Relaxed structures: Fm-3m Pt(110) on Pmmn Cu3Ge(001)

8 cells of Pt(110) on 4 of Cu3Ge(001), with [1-1-4] along [100]; the film is strained by +1.8% and −2.6% in the plane and +1.1% along its normal. The learned potential PET-MAD placed the film on the substrate, for up to three pairs of terminations. DFT then relaxed up to 6 Å on each side of the interface, with the rest of the substrate held and the rest of the film rigid, and the same atoms of each slab alone.

The interface (Cu72Ge24Pt72), relaxed in r2SCAN+rVV10:
168
Lattice="-8.3152 0 0 -4.1576 -10.4363 0 0 0 38.4" pbc="T T F"
Ge -6.237 -5.217 6.865
Ge -2.079 -5.217 6.865
Ge -6.237 0.001 6.865
Ge -2.079 0.001 6.865
Cu -10.394 -7.826 6.962
Cu -6.237 -7.826 6.962
Cu -6.237 -2.608 6.962
Cu -2.079 -2.608 6.962
Cu -8.315 -9.152 7.546
Cu -4.157 -9.152 7.546
Cu -8.316 -6.498 7.548
Cu -4.158 -6.498 7.548
Cu -8.315 -3.933 7.546
Cu -4.157 -3.933 7.546
Cu -8.316 -1.28 7.548
Cu -4.158 -1.28 7.548
Cu -10.394 -9.152 9.097
Cu -6.237 -9.152 9.097
Cu -10.395 -6.499 9.096
Cu -6.237 -6.499 9.096
Cu -6.237 -3.933 9.097
Cu -2.079 -3.933 9.097
Cu -6.237 -1.281 9.096
Cu -2.079 -1.281 9.096
Cu -8.317 -10.432 9.8
Cu -4.159 -10.432 9.8
Ge -8.314 -7.824 9.756
Ge -4.156 -7.824 9.756
Cu -8.317 -5.214 9.8
Cu -4.159 -5.214 9.8
Ge -8.314 -2.606 9.756
Ge -4.156 -2.606 9.756
Cu -10.394 -7.827 11.275
Cu -6.236 -7.827 11.275
Cu -6.236 -2.609 11.275
Cu -2.078 -2.609 11.275
Ge -10.393 -5.219 11.354
Ge -6.236 -5.219 11.354
Ge -6.236 -0.001 11.354
Ge -2.078 -0.001 11.354
Cu -8.315 -9.138 12.029
Cu -4.158 -9.138 12.029
Cu -8.315 -6.516 12.029
Cu -4.158 -6.516 12.029
Cu -8.315 -3.92 12.029
Cu -4.158 -3.92 12.029
Cu -8.315 -1.298 12.029
Cu -4.158 -1.298 12.029
Cu -10.394 -9.125 13.507
Cu -6.236 -9.125 13.507
Cu -10.394 -6.529 13.507
Cu -6.236 -6.529 13.507
Cu -6.236 -3.907 13.507
Cu -2.079 -3.907 13.507
Cu -6.236 -1.311 13.507
Cu -2.079 -1.311 13.507
Cu -8.317 -10.431 14.206
Ge -8.322 -7.809 14.234
Ge -4.139 -2.622 14.23
Ge -4.172 -7.834 14.264
Cu -8.303 -5.243 14.262
Cu -4.138 -5.199 14.289
Ge -8.306 -2.608 14.26
Cu -0.023 -0.002 14.259
Ge -10.452 -10.368 15.742
Cu -6.16 -2.645 15.728
Cu -10.434 -7.794 15.775
Cu -6.286 -7.816 15.755
Ge -10.33 -5.24 15.798
Ge -6.153 -5.234 15.828
Cu -2.054 -2.654 15.779
Ge -2.135 -0.047 15.801
Cu -8.39 -9.062 16.416
Cu -4.189 -1.335 16.415
Cu -4.145 -6.547 16.545
Cu -8.127 -3.917 16.468
Cu -8.422 -1.348 16.536
Cu -4.269 -9.156 16.586
Cu -8.328 -6.478 16.724
Cu -3.945 -3.953 16.756
Cu -6.275 -1.232 17.741
Cu -6.417 -9.227 17.884
Cu -10.552 -9.062 17.948
Cu -6.206 -6.557 17.919
Cu -1.671 -4.012 17.933
Cu -6.039 -3.872 17.94
Cu -10.437 -6.557 17.997
Cu -2.364 -1.521 18.073
Cu -8.472 -10.379 18.453
Pt -0.31 -0.24 18.9
Cu -4.187 -5.77 19.073
Cu -7.95 -4.899 19.067
Ge -8.574 -7.399 19.317
Ge -3.465 -3.348 19.332
Ge -4.785 -8.271 19.378
Ge -7.14 -2.381 19.57
Cu -6.329 -0.073 19.914
Pt -1.07 -2.651 20.16
Pt -10.888 -7.922 20.303
Pt -10.197 -5.262 20.298
Pt -7.243 -9.189 20.356
Pt -6.371 -6.556 20.447
Pt -5.48 -3.979 20.497
Pt -4.106 -1.283 20.539
Pt -4.906 -8.508 21.843
Pt -7.797 -4.539 21.793
Pt -1.754 -0.624 21.79
Pt -8.698 -7.15 21.88
Pt -4.021 -5.903 21.874
Pt -6.573 -1.867 21.884
Pt -9.58 -9.723 22.01
Pt -2.99 -3.306 21.962
Pt -12.003 -10.41 23.241
Pt -8.914 -2.58 23.234
Pt -7.249 -9.102 23.273
Pt -10.985 -7.809 23.292
Pt -6.343 -6.49 23.272
Pt -9.986 -5.219 23.291
Pt -5.336 -3.913 23.309
Pt -4.191 -1.289 23.344
Pt -9.671 -9.764 24.712
Pt -4.997 -8.463 24.669
Pt -8.643 -7.163 24.677
Pt -3.992 -5.862 24.686
Pt -7.637 -4.544 24.662
Pt -2.921 -3.256 24.697
Pt -6.59 -1.931 24.672
Pt -1.851 -0.636 24.661
Pt -12.025 -10.422 26.088
Pt -7.348 -9.118 26.088
Pt -10.986 -7.813 26.088
Pt -6.309 -6.509 26.088
Pt -9.947 -5.204 26.088
Pt -5.269 -3.9 26.088
Pt -8.907 -2.595 26.088
Pt -4.23 -1.291 26.088
Pt -9.686 -9.77 27.464
Pt -5.008 -8.465 27.464
Pt -8.646 -7.161 27.464
Pt -3.969 -5.856 27.464
Pt -7.607 -4.552 27.464
Pt -2.929 -3.247 27.464
Pt -6.567 -1.942 27.464
Pt -1.89 -0.638 27.464
Pt -12.022 -10.421 28.871
Pt -7.345 -9.117 28.871
Pt -10.983 -7.812 28.871
Pt -6.306 -6.508 28.871
Pt -9.944 -5.203 28.871
Pt -5.266 -3.898 28.871
Pt -8.904 -2.594 28.871
Pt -4.227 -1.289 28.871
Pt -9.68 -9.77 30.361
Pt -5.003 -8.465 30.361
Pt -8.64 -7.16 30.361
Pt -3.963 -5.856 30.361
Pt -7.601 -4.551 30.361
Pt -2.924 -3.247 30.361
Pt -6.562 -1.942 30.361
Pt -1.884 -0.638 30.361
Pt -12.017 -10.421 31.576
Pt -7.339 -9.117 31.576
Pt -10.977 -7.812 31.576
Pt -6.3 -6.507 31.576
Pt -9.938 -5.203 31.576
Pt -5.261 -3.898 31.576
Pt -8.899 -2.594 31.576
Pt -4.221 -1.289 31.576

The strained slab of Fm-3m Pt(110) alone (Pt72), relaxed in r2SCAN+rVV10:
72
Lattice="-8.3152 0 0 -4.1576 -10.4363 0 0 0 24" pbc="T T F"
Pt -7.334 -9.132 6.552
Pt -10.972 -7.827 6.552
Pt -6.294 -6.523 6.552
Pt -9.932 -5.218 6.552
Pt -5.255 -3.914 6.552
Pt -8.893 -2.609 6.552
Pt -4.215 -1.305 6.552
Pt -7.853 0 6.552
Pt -9.674 -9.785 7.764
Pt -4.996 -8.481 7.764
Pt -8.634 -7.176 7.764
Pt -3.957 -5.872 7.764
Pt -7.595 -4.567 7.764
Pt -2.918 -3.263 7.764
Pt -6.556 -1.958 7.764
Pt -1.878 -0.653 7.764
Pt -7.338 -9.135 9.254
Pt -10.975 -7.83 9.254
Pt -6.298 -6.526 9.254
Pt -9.936 -5.221 9.254
Pt -5.259 -3.917 9.254
Pt -8.897 -2.612 9.254
Pt -4.219 -1.308 9.254
Pt -7.857 -0.003 9.254
Pt -9.677 -9.787 10.613
Pt -5 -8.483 10.613
Pt -8.638 -7.178 10.613
Pt -3.96 -5.874 10.613
Pt -7.598 -4.569 10.613
Pt -2.921 -3.265 10.613
Pt -6.559 -1.96 10.613
Pt -1.882 -0.656 10.613
Pt -7.338 -9.135 12.008
Pt -10.976 -7.83 12.008
Pt -6.299 -6.526 12.008
Pt -9.937 -5.221 12.008
Pt -5.26 -3.917 12.008
Pt -8.897 -2.612 12.008
Pt -4.22 -1.308 12.008
Pt -7.858 -0.003 12.008
Pt -9.676 -9.787 13.385
Pt -4.999 -8.482 13.385
Pt -8.636 -7.178 13.385
Pt -3.959 -5.873 13.385
Pt -7.597 -4.569 13.385
Pt -2.92 -3.264 13.385
Pt -6.558 -1.96 13.385
Pt -1.88 -0.655 13.385
Pt -7.335 -9.134 14.791
Pt -10.973 -7.829 14.791
Pt -6.296 -6.525 14.791
Pt -9.934 -5.22 14.791
Pt -5.256 -3.916 14.791
Pt -8.894 -2.611 14.791
Pt -4.217 -1.307 14.791
Pt -7.855 -0.002 14.791
Pt -9.67 -9.787 16.281
Pt -4.993 -8.482 16.281
Pt -8.631 -7.178 16.281
Pt -3.953 -5.873 16.281
Pt -7.591 -4.569 16.281
Pt -2.914 -3.264 16.281
Pt -6.552 -1.96 16.281
Pt -1.875 -0.655 16.281
Pt -7.33 -9.134 17.497
Pt -10.968 -7.829 17.497
Pt -6.29 -6.525 17.497
Pt -9.928 -5.22 17.497
Pt -5.251 -3.915 17.497
Pt -8.889 -2.611 17.497
Pt -4.212 -1.306 17.497
Pt -7.849 -0.002 17.497

The interface (Cu72Ge24Pt72), relaxed in r2SCAN+rVV10:
168
Lattice="-8.3152 0 0 -4.1576 -10.4363 0 0 0 38.4" pbc="T T F"
Cu -10.394 -9.129 6.919
Cu -6.237 -9.129 6.919
Cu -10.395 -6.526 6.918
Cu -6.237 -6.526 6.918
Cu -6.237 -3.91 6.919
Cu -2.079 -3.91 6.919
Cu -6.237 -1.308 6.918
Cu -2.08 -1.308 6.918
Ge -8.316 -7.826 7.272
Ge -4.158 -7.826 7.272
Ge -8.316 -2.607 7.272
Ge -4.158 -2.607 7.272
Cu -8.315 -10.435 7.433
Cu -4.157 -10.435 7.433
Cu -8.315 -5.216 7.433
Cu -4.157 -5.216 7.433
Cu -10.397 -7.827 9.069
Cu -6.239 -7.827 9.069
Ge -6.237 -5.218 9.06
Ge -2.079 -5.218 9.06
Cu -6.239 -2.609 9.069
Cu -2.081 -2.609 9.069
Ge -6.237 0 9.06
Ge -2.079 0 9.06
Cu -8.317 -9.122 9.682
Cu -4.16 -9.122 9.682
Cu -8.319 -6.532 9.682
Cu -4.161 -6.532 9.682
Cu -8.317 -3.903 9.682
Cu -4.16 -3.903 9.682
Cu -8.319 -1.314 9.682
Cu -4.161 -1.314 9.682
Cu -10.395 -9.134 11.231
Cu -6.237 -9.134 11.231
Cu -10.396 -6.52 11.229
Cu -6.238 -6.52 11.229
Cu -6.237 -3.915 11.231
Cu -2.08 -3.915 11.231
Cu -6.238 -1.302 11.229
Cu -2.081 -1.302 11.229
Ge -8.315 -7.827 11.898
Ge -4.158 -7.827 11.898
Cu -8.315 -5.218 11.941
Cu -4.158 -5.218 11.941
Ge -8.315 -2.609 11.898
Ge -4.158 -2.609 11.898
Cu -4.158 0 11.941
Cu 0 0 11.941
Cu -10.394 -7.827 13.426
Cu -6.236 -7.827 13.426
Cu -6.236 -2.609 13.426
Cu -2.079 -2.609 13.426
Ge -6.236 -5.218 13.468
Ge -2.079 -5.218 13.468
Ge -6.236 0 13.468
Ge -2.079 0 13.468
Cu -4.144 -9.077 14.088
Cu -8.296 -1.352 14.084
Cu -4.139 -1.292 14.136
Cu -4.179 -6.434 14.233
Cu -8.284 -3.976 14.227
Cu -4.135 -3.903 14.238
Cu -8.42 -9.16 14.324
Cu -8.32 -6.57 14.258
Cu -10.392 -6.578 15.636
Cu -6.137 -1.331 15.598
Cu -2.068 -1.292 15.613
Cu -6.344 -9.084 15.655
Cu -6.289 -6.506 15.693
Cu -6.167 -3.922 15.711
Cu -2.027 -3.931 15.677
Cu -10.459 -9.214 15.947
Cu -4.276 -10.426 16.093
Ge -4.255 -7.803 16.241
Ge -8.216 -2.623 16.301
Ge -3.941 -2.533 16.349
Cu -8.347 -5.258 16.529
Ge -8.48 -7.884 16.624
Cu -4.128 -0.035 16.556
Cu -4.071 -5.175 16.712
Cu -6.327 -7.825 17.837
Cu -7.096 -1.01 17.778
Cu -10.999 -7.133 17.946
Ge -6.305 -5.256 17.939
Cu -5.572 -2.864 17.928
Cu -1.225 -1.482 17.942
Ge -1.925 -4.664 18.028
Cu -4.067 -9.231 18.156
Cu -3.471 -1.51 18.708
Cu -9.13 -7.925 19.167
Cu -4.681 -6.587 19.223
Cu -8.347 -5.455 19.214
Cu -3.947 -4.099 19.201
Cu -7.617 -2.964 19.172
Ge -6.16 -9.734 19.266
Ge -10.287 -10.246 19.432
Pt -1.644 -3.194 20.011
Pt -8.552 -0.722 20.19
Pt -6.958 -7.371 20.34
Pt -10.666 -5.927 20.261
Pt -11.633 -8.457 20.429
Pt -6.132 -4.704 20.377
Pt -5.267 -2.079 20.371
Pt -8.164 -9.979 20.495
Pt -5.723 -9.285 21.799
Pt -9.363 -7.883 21.842
Pt -4.711 -6.587 21.839
Pt -8.427 -5.321 21.799
Pt -3.747 -3.985 21.787
Pt -7.529 -2.751 21.786
Pt -2.678 -1.458 21.784
Pt -6.384 -0.11 21.923
Pt -7.056 -7.291 23.199
Pt -2.42 -5.961 23.197
Pt -6.091 -4.66 23.206
Pt -1.432 -3.388 23.184
Pt -5.059 -2.074 23.22
Pt -0.381 -0.78 23.225
Pt -8.13 -9.904 23.261
Pt -3.455 -8.564 23.256
Pt -5.808 -9.243 24.617
Pt -9.435 -7.919 24.62
Pt -4.769 -6.622 24.62
Pt -8.408 -5.328 24.602
Pt -3.742 -4.026 24.604
Pt -7.393 -2.727 24.605
Pt -2.694 -1.434 24.614
Pt -6.336 -0.115 24.645
Pt -8.151 -9.894 26.021
Pt -3.474 -8.59 26.021
Pt -7.112 -7.285 26.021
Pt -2.435 -5.98 26.021
Pt -6.073 -4.676 26.021
Pt -1.395 -3.372 26.021
Pt -5.033 -2.067 26.021
Pt -0.356 -0.762 26.021
Pt -5.811 -9.242 27.397
Pt -9.449 -7.937 27.397
Pt -4.772 -6.633 27.397
Pt -8.41 -5.328 27.397
Pt -3.733 -4.023 27.397
Pt -7.371 -2.719 27.397
Pt -2.693 -1.414 27.397
Pt -6.331 -0.11 27.397
Pt -8.148 -9.893 28.804
Pt -3.471 -8.588 28.804
Pt -7.109 -7.284 28.804
Pt -2.432 -5.979 28.804
Pt -6.069 -4.675 28.804
Pt -1.392 -3.37 28.804
Pt -5.03 -2.066 28.804
Pt -0.353 -0.761 28.804
Pt -5.806 -9.241 30.294
Pt -9.444 -7.937 30.294
Pt -4.766 -6.632 30.294
Pt -8.404 -5.328 30.294
Pt -3.727 -4.023 30.294
Pt -7.365 -2.719 30.294
Pt -2.688 -1.414 30.294
Pt -6.325 -0.11 30.294
Pt -8.143 -9.893 31.509
Pt -3.465 -8.588 31.509
Pt -7.103 -7.284 31.509
Pt -2.426 -5.979 31.509
Pt -6.064 -4.675 31.509
Pt -1.387 -3.37 31.509
Pt -5.024 -2.066 31.509
Pt -0.347 -0.761 31.509
